Relaxed crystal structures

Zr4AlN2 (P63/mmc), relaxed in r2SCAN:
{"group": "P6_3/mmc", "cell": {"a": 3.263, "c": 24.889}, "sites": [["Zr", "4f", "1/3", "2/3", 0.0549], ["Zr", "4f", "1/3", "2/3", 0.6573], ["Al", "2c", "1/3", "2/3", 0.25], ["N", "4e", 0, 0, 0.1062]]}

Zr4TiN5 (C2/m), relaxed in r2SCAN:
{"group": "C2/m", "cell": {"a": 10.612, "b": 3.202, "c": 7.838, "beta": 119.5}, "sites": [["Ti", "2a", 0, 0, 0], ["Zr", "4i", 0.203, 0, 0.8042], ["Zr", "4i", 0.4015, 0, 0.6058], ["N", "2c", 0, 0, 0.5], ["N", "4i", 0.1966, 0, 0.2929], ["N", "4i", 0.4045, 0, 0.0962]]}
